Relaxed structures from a DFT study of these cases:
- interstitial F in Al3Ti (I4/mmm)
- off-center F on Ti's site in Al3Ti (I4/mmm)
- off-center F on Al's site in Al3Ti (I4/mmm)

They can include metastable forms and reference structures, such as a clean host or a free molecule. Learned potentials proposed many of the starting structures, and made any amorphous part.

A periodic cell (Al191FTi64), relaxed in r2SCAN:
256
Lattice="0 0 17.1116 0 15.3065 8.5558 -15.3065 0 8.5558" pbc="T T T"
Al -0.009 1.919 2.15
Al -1.913 0.055 2.306
Al -7.654 0.002 4.281
Al -3.833 0.007 4.324
Ti -5.74 1.916 4.28
Ti -1.913 1.936 4.309
Al -3.833 3.836 4.286
Ti -1.913 5.742 4.279
Al -9.571 -0.001 6.418
Al -5.744 0.002 6.424
Al -1.913 0.003 6.431
Al -7.657 1.913 6.418
Al -3.831 1.918 6.426
Al -5.743 3.83 6.419
Al -1.913 3.833 6.421
Al -3.828 5.745 6.418
Al 0.001 5.745 6.418
Al -1.913 7.658 6.416
Ti -7.656 -0.001 8.556
Ti -3.829 0 8.556
Al -9.577 1.907 8.556
Al -5.742 1.915 8.556
Al -1.913 1.918 8.556
Ti -11.494 3.814 8.556
Ti -7.657 3.825 8.556
Ti -3.828 3.833 8.556
Ti 0.001 3.833 8.556
Al -9.572 5.734 8.556
Al -5.74 5.745 8.556
Al -1.913 5.748 8.556
Ti -7.657 7.651 8.556
Ti -3.821 7.671 8.556
Ti -0.006 7.671 8.556
Al -5.744 9.564 8.556
Al -1.913 9.605 8.556
Ti -0.008 11.495 8.556
Al -9.571 -0.001 10.694
Al -5.744 0.002 10.687
Al -1.913 0.003 10.681
Al -11.492 1.905 10.69
Al -7.657 1.913 10.693
Al -3.831 1.918 10.685
Al -13.398 3.821 10.693
Al -9.571 3.822 10.692
Al -5.743 3.83 10.692
Al -1.913 3.833 10.691
Al -11.481 5.737 10.693
Al -7.657 5.738 10.693
Al -3.828 5.745 10.693
Al 0.001 5.745 10.693
Al -9.568 7.652 10.693
Al -5.743 7.654 10.694
Al -1.913 7.658 10.695
Al -7.655 9.566 10.695
Al -3.832 9.564 10.699
Al -5.747 11.472 10.701
Al -1.913 11.469 10.718
Al -3.846 13.377 10.774
Al -11.479 0.002 12.837
Al -7.654 0.002 12.831
Al -3.833 0.007 12.788
Ti -13.393 1.916 12.836
Ti -9.567 1.911 12.834
Ti -5.74 1.916 12.832
Ti -1.913 1.936 12.803
Al -15.3 3.836 12.842
Al -11.479 3.825 12.834
Al -7.654 3.825 12.834
Al -3.833 3.836 12.825
Ti -13.39 5.742 12.834
Ti -9.567 5.736 12.834
Ti -5.743 5.742 12.833
Ti -1.913 5.742 12.833
Al -15.304 7.653 12.834
Al -11.476 7.651 12.832
Al -7.657 7.651 12.836
Al -3.829 7.653 12.833
Ti -13.387 9.562 12.83
Ti -9.567 9.568 12.834
Ti -5.747 9.562 12.837
Ti -1.913 9.563 12.836
Al -11.478 11.48 12.833
Al -7.655 11.48 12.835
Al -3.831 11.472 12.849
Ti -9.567 13.395 12.834
Ti -5.744 13.393 12.843
Ti -1.913 13.391 12.839
Al -15.3 0.007 12.88
Al -1.913 0.055 14.806
Al -13.389 0.002 14.98
Al -9.562 -0.001 14.974
Al -15.302 1.918 14.982
Al -11.476 1.913 14.974
Al -7.641 1.905 14.977
Al -3.818 1.919 14.961
Al -0.009 1.919 14.961
Al -13.39 3.83 14.975
Al -9.562 3.822 14.975
Al -5.735 3.821 14.974
Al -1.913 3.833 14.968
Al -11.476 5.738 14.974
Al -7.652 5.737 14.975
Al -3.828 5.743 14.972
Al -13.39 7.654 14.973
Al -9.566 7.652 14.975
Al -5.743 7.653 14.973
Al -1.913 7.653 14.972
Al -15.301 9.564 14.969
Al -11.478 9.566 14.973
Al -7.658 9.568 14.974
Al -3.829 9.564 14.976
Al -13.387 11.472 14.967
Al -9.572 11.483 14.973
Al -5.743 11.477 14.976
Al -1.913 11.475 14.974
Al -11.491 13.398 14.974
Al -7.656 13.393 14.973
Al -3.829 13.391 14.979
Ti -15.304 0 17.112
Ti -11.477 -0.001 17.112
Al -13.391 1.915 17.112
Al -9.556 1.907 17.112
Al -5.697 1.878 17.112
Al -1.913 1.955 17.112
Ti -11.476 3.825 17.112
Ti -7.639 3.814 17.112
Ti -3.827 3.827 17.112
Ti 0 3.827 17.112
Al -13.393 5.745 17.112
Al -9.561 5.734 17.112
Al -5.739 5.737 17.112
Al -1.913 5.741 17.112
Ti -11.476 7.651 17.112
Ti -7.655 7.653 17.112
Ti -3.828 7.654 17.112
Al -13.389 9.564 17.112
Al -9.573 9.571 17.112
Al -5.744 9.567 17.112
Al -1.913 9.564 17.112
Ti -11.503 11.493 17.112
Ti -7.659 11.482 17.112
Ti -3.826 11.478 17.112
Ti 0 11.478 17.112
Al -13.451 13.406 17.112
Al -9.577 13.395 17.112
Al -5.743 13.391 17.112
Al -1.913 13.393 17.112
Ti -11.501 15.298 17.112
Al -13.389 0.002 19.243
Al -9.562 -0.001 19.25
Al -15.302 1.918 19.241
Al -11.476 1.913 19.249
Al -7.641 1.905 19.246
Al -13.39 3.83 19.248
Al -9.562 3.822 19.248
Al -5.735 3.821 19.249
Al -11.476 5.738 19.249
Al -7.652 5.737 19.248
Al -9.566 7.652 19.249
Al -5.743 7.653 19.25
Al -7.658 9.568 19.249
Al -3.829 9.564 19.247
Al -9.572 11.483 19.25
Al -5.743 11.477 19.247
Al -1.913 11.475 19.249
Al -11.491 13.398 19.249
Al -7.656 13.393 19.25
Al -3.829 13.391 19.244
Al -3.818 1.919 19.262
Al -1.913 3.833 19.256
Al -3.828 5.743 19.251
Al -13.39 7.654 19.25
Al -1.913 7.653 19.251
Al -15.301 9.564 19.255
Al -11.478 9.566 19.251
Al -13.387 11.472 19.256
Al -15.287 13.377 19.33
Al -13.411 15.305 19.259
Al -15.3 0.007 21.344
Al -11.479 0.002 21.386
Ti -13.393 1.916 21.387
Ti -9.567 1.911 21.39
Al -15.3 3.836 21.381
Al -11.479 3.825 21.39
Al -7.654 3.825 21.389
Ti -13.39 5.742 21.389
Ti -9.567 5.736 21.39
Ti -5.743 5.742 21.39
Al -15.304 7.653 21.389
Al -11.476 7.651 21.392
Al -7.657 7.651 21.388
Al -3.829 7.653 21.39
Ti -13.387 9.562 21.393
Ti -9.567 9.568 21.39
Ti -5.747 9.562 21.386
Ti -1.913 9.563 21.387
Al -15.302 11.472 21.405
Al -11.478 11.48 21.39
Al -7.655 11.48 21.389
Al -3.831 11.472 21.374
Ti -13.389 13.393 21.399
Ti -9.567 13.395 21.39
Ti -5.744 13.393 21.38
Ti -1.913 13.391 21.384
Al -3.846 13.377 23.449
Al -11.492 1.905 23.533
Al -13.398 3.821 23.53
Al -9.571 3.822 23.531
Al -15.305 5.743 23.528
Al -11.481 5.737 23.531
Al -7.657 5.738 23.53
Al -13.39 7.653 23.529
Al -9.568 7.652 23.53
Al -5.743 7.654 23.529
Al -15.304 9.564 23.532
Al -11.475 9.568 23.53
Al -7.655 9.566 23.528
Al -3.832 9.564 23.524
Al -13.39 11.477 23.532
Al -9.561 11.483 23.529
Al -5.747 11.472 23.523
Al -1.913 11.469 23.505
Al -15.304 13.391 23.535
Al -11.477 13.393 23.529
Al -7.642 13.398 23.53
Al -5.722 15.305 23.52
Al -13.436 1.878 25.667
Al -13.394 5.737 25.667
Ti -15.305 7.654 25.667
Ti -11.478 7.653 25.667
Al -13.39 9.567 25.667
Al -9.56 9.571 25.667
Ti -11.474 11.482 25.667
Ti -7.63 11.493 25.667
Ti -3.819 11.495 25.667
Al -13.39 13.391 25.667
Al -9.557 13.395 25.667
Al -5.682 13.406 25.667
F -1.913 13.963 25.667
Ti -3.615 15.198 25.667
Ti -0.211 15.198 25.667
Ti -7.633 15.298 25.667
Al -15.305 5.743 27.807
Al -13.39 7.653 27.806
Al -15.304 9.564 27.803
Al -11.475 9.568 27.805
Al -13.39 11.477 27.803
Al -9.561 11.483 27.806
Al -15.304 13.391 27.8
Al -11.477 13.393 27.806
Al -7.642 13.398 27.805
Al -5.722 15.305 27.815
Al -15.302 11.472 29.93
Ti -13.389 13.393 29.936
Al -15.287 13.377 32.005
Al -13.411 15.305 32.076

A periodic cell (Al191FTi64), relaxed in r2SCAN:
256
Lattice="0 0 17.1116 0 15.3065 8.5558 -15.3065 0 8.5558" pbc="T T T"
Al -0.002 1.911 2.137
Al -7.655 0.001 4.278
Ti -5.742 1.913 4.278
Ti -1.914 1.911 4.276
Al -3.829 3.822 4.276
Al 0.001 3.823 4.277
Ti -1.915 5.729 4.275
Al -0.005 7.656 4.289
Al -9.565 0.002 6.419
Al -5.741 0 6.417
Al -1.914 0 6.414
Al -7.655 1.913 6.417
Al -3.828 1.912 6.415
Al 0 1.912 6.414
Al -5.745 3.821 6.416
Al -1.915 3.823 6.416
Al -3.837 5.73 6.414
Al -1.928 7.602 6.425
Ti -0.004 7.669 8.54
Ti -0.011 11.469 8.529
Ti -11.479 0 8.558
Ti -7.654 0.001 8.556
Ti -3.828 0.001 8.555
Ti 0.001 0.003 8.551
Al -13.394 1.913 8.554
Al -9.567 1.914 8.557
Al -5.741 1.913 8.556
Al -1.915 1.915 8.552
Ti -11.482 3.825 8.555
Ti -7.654 3.827 8.556
Ti -3.829 3.828 8.554
Ti 0 3.826 8.554
Al -9.571 5.736 8.557
Al -5.748 5.737 8.554
Al -1.915 5.739 8.555
Ti -7.666 7.647 8.56
Ti -3.842 7.65 8.554
Al -5.76 9.561 8.572
Ti -3.854 11.475 8.567
Al -1.941 9.541 8.654
Al -9.565 0.001 10.695
Al -5.743 0.003 10.695
Al -1.915 0.015 10.685
Al -11.48 1.911 10.694
Al -7.653 1.914 10.695
Al -3.83 1.918 10.692
Al -13.394 3.823 10.694
Al -9.568 3.824 10.695
Al -5.742 3.827 10.695
Al -1.914 3.828 10.692
Al -11.481 5.737 10.695
Al -7.657 5.737 10.697
Al -3.83 5.74 10.693
Al -0.001 5.741 10.691
Al -9.568 7.65 10.696
Al -5.747 7.649 10.697
Al -1.915 7.648 10.701
Al -7.662 9.566 10.7
Al -3.848 9.57 10.708
Al -5.754 11.484 10.704
Al -1.918 11.491 10.692
Al -3.834 13.391 10.688
Al -0.001 13.389 10.683
Al -1.916 15.3 10.684
Al -11.48 -0.001 12.831
Al -7.652 0.002 12.837
Al -3.828 0.002 12.836
Ti -13.393 1.912 12.833
Ti -9.566 1.912 12.834
Ti -5.739 1.915 12.833
Ti -1.915 1.916 12.83
Al -11.478 3.823 12.832
Al -7.652 3.825 12.835
Al -3.827 3.829 12.834
Al -0.001 3.831 12.833
Ti -13.393 5.737 12.832
Ti -9.564 5.736 12.834
Ti -5.74 5.74 12.834
Ti -1.915 5.743 12.831
Al -11.474 7.647 12.829
Al -7.654 7.653 12.837
Al -3.829 7.655 12.84
Al 0.001 7.655 12.837
Ti -13.389 9.56 12.835
Ti -9.568 9.567 12.836
Ti -5.742 9.567 12.837
Ti -1.914 9.571 12.83
Al -11.482 11.484 12.837
Al -7.656 11.481 12.837
Al -3.83 11.483 12.84
Al -0.001 11.482 12.836
Ti -9.57 13.396 12.836
Ti -5.742 13.394 12.836
Ti -1.914 13.391 12.827
Al -3.827 15.305 12.83
Al -0.001 15.304 12.828
Al -13.393 0.001 14.969
Al -9.567 0.001 14.973
Al -11.478 1.913 14.971
Al -7.644 1.905 14.973
Al -3.828 1.914 14.972
Al -0.002 1.915 14.969
Al -13.392 3.825 14.973
Al -9.558 3.819 14.973
Al -5.74 3.828 14.972
Al -1.915 3.828 14.971
Al -15.303 5.733 14.971
Al -11.464 5.724 14.973
Al -7.652 5.74 14.974
Al -3.827 5.741 14.974
Al -0.001 5.741 14.972
Al -13.347 7.605 14.97
Al -9.566 7.653 14.973
Al -5.74 7.654 14.975
Al -1.913 7.655 14.974
Al -15.212 9.482 14.972
Al -11.482 9.567 14.973
Al -7.653 9.567 14.975
Al -3.826 9.569 14.977
Al -0.002 9.569 14.974
Al -13.386 11.484 14.968
Al -9.566 11.481 14.975
Al -5.741 11.481 14.977
Al -1.914 11.481 14.974
Al -11.481 13.397 14.977
Al -7.654 13.394 14.975
Al -3.828 13.394 14.973
Al -0.001 13.394 14.971
Ti -11.478 0.003 17.11
Ti -7.654 0 17.112
Ti -3.825 0.001 17.11
Ti -0.003 0.005 17.109
Al -13.392 1.915 17.109
Al -9.564 1.914 17.111
Al -5.739 1.911 17.109
Al -1.915 1.914 17.109
Ti -11.477 3.826 17.112
Ti -7.65 3.826 17.112
Ti -3.827 3.826 17.111
Ti -0.001 3.825 17.11
Al -13.392 5.739 17.116
Al -9.563 5.738 17.113
Al -5.738 5.742 17.114
Al -1.914 5.739 17.112
Ti -11.476 7.652 17.114
Ti -7.652 7.654 17.113
Ti -3.822 7.657 17.118
Ti -0.002 7.653 17.111
Al -13.391 9.575 17.123
Al -9.565 9.566 17.112
Al -5.737 9.568 17.116
Al -1.913 9.568 17.114
Ti -11.472 11.482 17.114
Ti -7.652 11.48 17.114
Ti -3.823 11.482 17.122
Ti -0.003 11.481 17.121
Al -13.4 13.388 17.109
Al -9.564 13.395 17.113
Al -5.739 13.393 17.115
Al -1.914 13.398 17.105
Al -13.386 0.01 19.247
Al -15.304 1.921 19.245
Al -11.476 1.919 19.249
Al -7.653 1.913 19.25
Al -3.827 1.912 19.25
Al -13.392 3.83 19.248
Al -1.914 3.825 19.25
Al -11.478 5.742 19.249
Al 0 5.736 19.249
Al -13.392 7.655 19.249
Al -11.477 13.394 19.249
Al -13.395 15.304 19.247
Al -9.566 0.004 19.251
Al -5.741 0 19.251
Al -9.564 3.828 19.25
Al -5.74 3.825 19.25
Al -7.651 5.74 19.252
Al -3.828 5.738 19.253
Al -1.909 7.646 19.257
Al -9.564 7.653 19.251
Al -5.739 7.653 19.255
Al -15.295 9.571 19.259
Al -11.475 9.567 19.253
Al -7.652 9.567 19.253
Al -3.824 9.562 19.258
Al -13.384 11.479 19.251
Al -9.564 11.481 19.252
Al -5.738 11.483 19.258
Al -1.918 11.482 19.266
Al -7.654 13.395 19.252
Al -3.824 13.406 19.254
Al -15.301 0.017 21.382
Al -11.477 0.009 21.393
Ti -13.389 1.924 21.386
Ti -9.567 1.915 21.39
Al -11.478 3.831 21.388
Al -7.654 3.826 21.388
Ti -13.394 5.742 21.388
Ti -9.566 5.742 21.39
Ti -5.74 5.737 21.387
Al -11.48 7.655 21.39
Al -7.653 7.653 21.391
Al -3.819 7.659 21.398
Ti -13.394 9.569 21.39
Ti -9.565 9.567 21.391
Ti -5.74 9.566 21.395
Ti -1.899 9.581 21.43
Al -11.479 11.481 21.391
Al -7.653 11.481 21.393
Al -3.843 11.492 21.406
Ti -13.395 13.391 21.386
Ti -9.565 13.394 21.391
Ti -5.747 13.398 21.39
Ti -1.907 13.423 21.38
F -1.277 10.66 23.25
Al -13.391 0.007 23.53
Al -11.479 1.916 23.529
Al -13.394 3.828 23.527
Al -9.568 3.826 23.528
Al -11.481 5.74 23.528
Al -7.659 5.736 23.528
Al -5.756 7.643 23.53
Al -13.394 7.654 23.528
Al -9.568 7.654 23.53
Al -11.481 9.567 23.529
Al -7.653 9.568 23.534
Al -13.394 11.481 23.529
Al -9.567 11.481 23.53
Al -5.735 11.489 23.539
Al -3.786 13.349 23.527
Al -11.48 13.394 23.527
Al -7.655 13.396 23.53
Al -5.723 15.29 23.529
Al -1.919 15.303 23.519
Al -3.89 9.547 23.551
Al -1.92 13.384 25.606
Al -13.394 5.739 25.667
Ti -11.481 7.652 25.668
Al -13.394 9.564 25.661
Al -9.57 9.567 25.668
Ti -11.482 11.481 25.668
Ti -7.657 11.483 25.672
Al -13.392 13.398 25.659
Al -9.569 13.395 25.667
Al -5.741 13.395 25.666
Al -13.395 7.649 27.808
Al -15.304 9.552 27.8
Al -11.477 9.563 27.808
Al -13.373 11.483 27.788
Al -9.569 11.482 27.809
Al -15.304 13.424 27.787
Al -11.477 13.401 27.806
Al -7.659 13.397 27.809
Al -15.245 11.511 29.804
Ti -13.385 13.416 29.94
Al -15.296 13.431 32.076

A periodic cell (Al191FTi64), relaxed in r2SCAN:
256
Lattice="0 0 17.1116 0 15.3065 8.5558 -15.3065 0 8.5558" pbc="T T T"
Al -1.913 0.022 2.168
Al -3.83 0.002 4.287
Ti -1.913 1.914 4.278
Al -3.828 3.825 4.277
Al 0.001 3.825 4.277
Al -5.741 -0.001 6.417
Al -1.913 0.001 6.418
Al -7.655 1.912 6.415
Al -3.828 1.914 6.416
Al 0.001 1.914 6.416
Al -5.742 3.825 6.414
Al -1.913 3.826 6.413
Al -3.828 5.739 6.412
Al -1.913 7.657 6.41
Al -0.027 9.56 6.414
Ti -15.297 0 8.551
Ti -7.654 0 8.554
Ti -3.827 0.002 8.554
Ti 0 0.002 8.554
Al -13.39 1.914 8.554
Al -9.567 1.913 8.556
Al -5.742 1.915 8.553
Al -1.913 1.917 8.552
Ti -11.48 3.826 8.554
Ti -7.655 3.827 8.554
Ti -3.828 3.83 8.553
Al -9.568 5.741 8.556
Al -5.746 5.737 8.551
Al -1.913 5.738 8.554
Ti -3.839 7.637 8.559
Ti -7.656 7.653 8.557
Al -5.737 9.562 8.553
Ti -3.812 11.464 8.559
Ti -0.015 11.464 8.559
Al -1.913 13.468 8.648
Al -1.913 9.47 8.661
Al -5.743 0.003 10.69
Al -1.913 0.012 10.683
Al -15.301 1.916 10.694
Al -11.48 1.911 10.693
Al -7.657 1.915 10.692
Al -3.83 1.923 10.687
Al -13.391 3.826 10.693
Al -9.57 3.827 10.693
Al -5.747 3.828 10.693
Al -1.913 3.828 10.692
Al -11.481 5.741 10.694
Al -7.659 5.74 10.694
Al -3.832 5.735 10.696
Al -5.746 7.647 10.697
Al -1.913 7.633 10.713
Al -9.569 7.655 10.694
Al -7.653 9.566 10.694
Al -3.848 9.558 10.711
Al -5.741 11.483 10.697
Al -1.913 11.47 10.72
Al -3.822 13.394 10.698
Al -0.005 13.394 10.698
Al -15.303 0.002 12.843
Al -7.657 0.004 12.83
Al -3.839 0.017 12.802
Ti -13.39 1.913 12.833
Ti -9.568 1.912 12.832
Ti -5.75 1.927 12.826
Ti -1.913 1.914 12.828
Al -11.479 3.827 12.832
Al -7.661 3.831 12.832
Al -3.828 3.828 12.833
Al 0.001 3.828 12.833
Ti -13.392 5.736 12.831
Ti -9.571 5.744 12.834
Ti -5.744 5.738 12.835
Ti -1.913 5.739 12.834
Al -15.304 7.65 12.831
Al -11.485 7.656 12.835
Al -7.656 7.654 12.836
Al -3.831 7.65 12.844
Ti -9.57 9.567 12.835
Ti -5.742 9.565 12.837
Ti -1.913 9.566 12.83
Al -11.483 11.479 12.834
Al -7.655 11.479 12.835
Al -3.83 11.479 12.843
Ti -9.57 13.391 12.834
Ti -5.741 13.391 12.835
Ti -1.913 13.395 12.834
Al -7.655 15.304 12.833
Al -13.392 -0.001 14.973
Al -5.767 0.025 14.963
Al -11.478 1.912 14.971
Al -7.663 1.923 14.97
Al -3.826 1.905 14.966
Al 0 1.905 14.966
Al -13.391 3.825 14.969
Al -9.572 3.832 14.972
Al -5.741 3.826 14.971
Al -1.913 3.822 14.97
Al -15.305 5.739 14.967
Al -11.483 5.744 14.971
Al -7.655 5.74 14.973
Al -3.826 5.737 14.974
Al 0 5.737 14.974
Al -13.402 7.66 14.97
Al -9.568 7.654 14.974
Al -5.74 7.652 14.976
Al -1.913 7.652 14.975
Al -11.484 9.569 14.975
Al -7.653 9.566 14.975
Al -3.827 9.565 14.975
Al 0 9.565 14.975
Al -13.416 11.471 14.98
Al -9.567 11.479 14.975
Al -5.741 11.479 14.975
Al -1.913 11.479 14.975
Al -11.488 13.387 14.975
Al -7.654 13.391 14.974
Al -3.826 13.393 14.976
Al 0 13.393 14.976
Al -9.568 15.304 14.972
Ti -11.479 0 17.11
Ti -3.836 0 17.107
Al -13.392 1.915 17.109
Al -9.566 1.913 17.111
Al -5.743 1.914 17.11
Al -1.913 1.904 17.104
Ti -15.305 3.83 17.108
Ti -11.478 3.827 17.11
Ti -7.653 3.826 17.11
Ti -3.826 3.821 17.108
Ti -0.001 3.821 17.108
Al -13.387 5.737 17.107
Al -9.565 5.741 17.111
Al -5.739 5.739 17.112
Al -1.913 5.736 17.112
Ti -15.294 7.637 17.115
Ti -11.477 7.653 17.113
Ti -7.652 7.653 17.112
Ti -3.825 7.652 17.112
Ti -0.002 7.652 17.112
Al -13.396 9.562 17.108
Al -9.566 9.567 17.112
Al -5.738 9.567 17.116
Al -1.913 9.567 17.118
Ti -11.482 11.478 17.113
Ti -7.652 11.479 17.112
Ti -3.825 11.48 17.116
Ti -0.002 11.48 17.116
Al -13.404 13.384 17.111
Al -9.567 13.391 17.11
Al -5.739 13.392 17.115
Al -1.913 13.393 17.114
Ti -11.48 15.304 17.112
Al -13.39 0.003 19.245
Al -15.303 1.923 19.243
Al -11.476 1.915 19.248
Al -7.653 1.911 19.249
Al -13.386 3.828 19.249
Al -9.563 3.827 19.249
Al -5.742 3.826 19.249
Al -1.913 3.824 19.248
Al -11.474 5.74 19.25
Al -7.652 5.741 19.249
Al -3.828 5.736 19.248
Al 0.001 5.736 19.248
Al -1.913 7.645 19.246
Al -11.48 9.566 19.25
Al -7.651 9.568 19.25
Al -7.653 13.391 19.248
Al -13.393 15.302 19.249
Al -9.567 15.305 19.248
Al -3.832 1.916 19.25
Al -15.301 5.735 19.252
Al -13.387 7.647 19.252
Al -9.564 7.655 19.25
Al -5.737 7.654 19.251
Al -15.285 9.558 19.267
Al -3.821 9.569 19.26
Al -0.006 9.569 19.26
Al -13.392 11.483 19.252
Al -9.566 11.478 19.25
Al -5.731 11.478 19.258
Al -1.913 11.483 19.264
Al -11.479 13.391 19.25
Al -3.823 13.393 19.255
Al -0.003 13.393 19.255
Al -15.294 0.017 21.358
Al -11.476 0.004 21.386
Ti -13.383 1.927 21.382
Ti -9.565 1.912 21.388
Ti -5.743 1.913 21.389
Al -11.472 3.831 21.387
Al -7.654 3.827 21.388
Ti -13.389 5.738 21.391
Ti -9.562 5.744 21.39
Ti -5.741 5.736 21.387
Ti -1.913 5.737 21.386
Al -3.829 7.65 21.386
Al -15.302 7.65 21.4
Al -11.477 7.654 21.392
Al -7.648 7.656 21.39
Ti -1.913 9.549 21.391
Ti -13.391 9.565 21.392
Ti -9.563 9.567 21.391
Ti -5.737 9.57 21.388
Al -15.303 11.479 21.399
Al -11.478 11.479 21.39
Al -7.65 11.479 21.39
Ti -13.392 13.391 21.391
Ti -9.563 13.391 21.39
Ti -5.745 13.396 21.381
Ti -1.913 13.427 21.382
Al -11.478 15.304 21.389
Al -3.796 11.484 21.464
Al -0.03 11.484 21.464
Al -13.366 0.025 23.519
Al -11.47 1.923 23.526
Al -13.393 3.826 23.527
Al -9.562 3.832 23.528
Al -11.478 5.74 23.529
Al -7.65 5.744 23.527
Al -13.393 7.652 23.531
Al -9.565 7.654 23.53
Al -5.732 7.66 23.526
Al -11.48 9.566 23.53
Al -7.649 9.569 23.53
Al -3.8 9.56 23.525
Al -13.392 11.479 23.531
Al -9.566 11.479 23.53
Al -5.718 11.471 23.536
Al -11.479 13.391 23.53
Al -7.645 13.387 23.531
Al -3.899 13.47 23.48
Al -9.565 15.304 23.528
Al -1.913 15.278 23.521
F -1.913 12.003 24.587
Al -13.394 5.739 25.667
Ti -11.481 7.653 25.668
Al -13.395 9.567 25.672
Al -9.567 9.567 25.668
Ti -11.481 11.479 25.668
Ti -7.651 11.478 25.668
Al -13.394 13.392 25.671
Al -9.566 13.391 25.666
Al -5.729 13.384 25.667
Ti -7.653 15.304 25.668
Al -13.397 7.654 27.807
Al -11.482 9.568 27.806
Al -13.402 11.478 27.814
Al -9.567 11.478 27.806
Al -11.48 13.391 27.804
Al -7.654 13.391 27.806
Al -9.566 15.305 27.804
Al -5.74 15.302 27.805
Ti -13.396 9.57 29.944
Ti -13.388 13.396 29.937
Al -15.234 13.47 32.036
